Relaxed crystal structures

Zr2Ti2GaC3 (P63/mmc), relaxed in r2SCAN:
{"group": "P6_3/mmc", "cell": {"a": 3.23, "c": 23.997}, "sites": [["Zr", "4f", "1/3", "2/3", 0.0557], ["Ti", "4e", 0, 0, 0.1609], ["Ga", "2c", "1/3", "2/3", 0.25], ["C", "2a", 0, 0, 0], ["C", "4f", "1/3", "2/3", 0.6186]]}

Zr16Ti16NiGa8C24 (P-6m2), no spin, relaxed in r2SCAN:
{"group": "P-6m2", "cell": {"a": 6.477, "c": 24.043}, "sites": [["Zr", "2g", 0, 0, 0.3065], ["Zr", "2h", "1/3", "2/3", 0.1946], ["Zr", "6n", 0.4999, 0.5001, 0.3063], ["Zr", "6n", 0.834, 0.166, 0.1954], ["Ti", "2i", "2/3", "1/3", 0.094], ["Ti", "2i", "2/3", "1/3", 0.4111], ["Ti", "6n", 0.1657, 0.8343, 0.0893], ["Ti", "6n", 0.1667, 0.8333, 0.4112], ["Ni", "1a", 0, 0, 0], ["Ga", "1b", 0, 0, 0.5], ["Ga", "1c", "1/3", "2/3", 0], ["Ga", "3j", 0.8022, 0.1978, 0], ["Ga", "3k", 0.5004, 0.4996, 0.5], ["C", "2g", 0, 0, 0.1326], ["C", "2h", "1/3", "2/3", 0.3691], ["C", "2i", "2/3", "1/3", 0.2509], ["C", "6n", 0.1667, 0.8333, 0.2509], ["C", "6n", 0.4991, 0.5009, 0.1328], ["C", "6n", 0.8333, 0.1667, 0.3691]]}
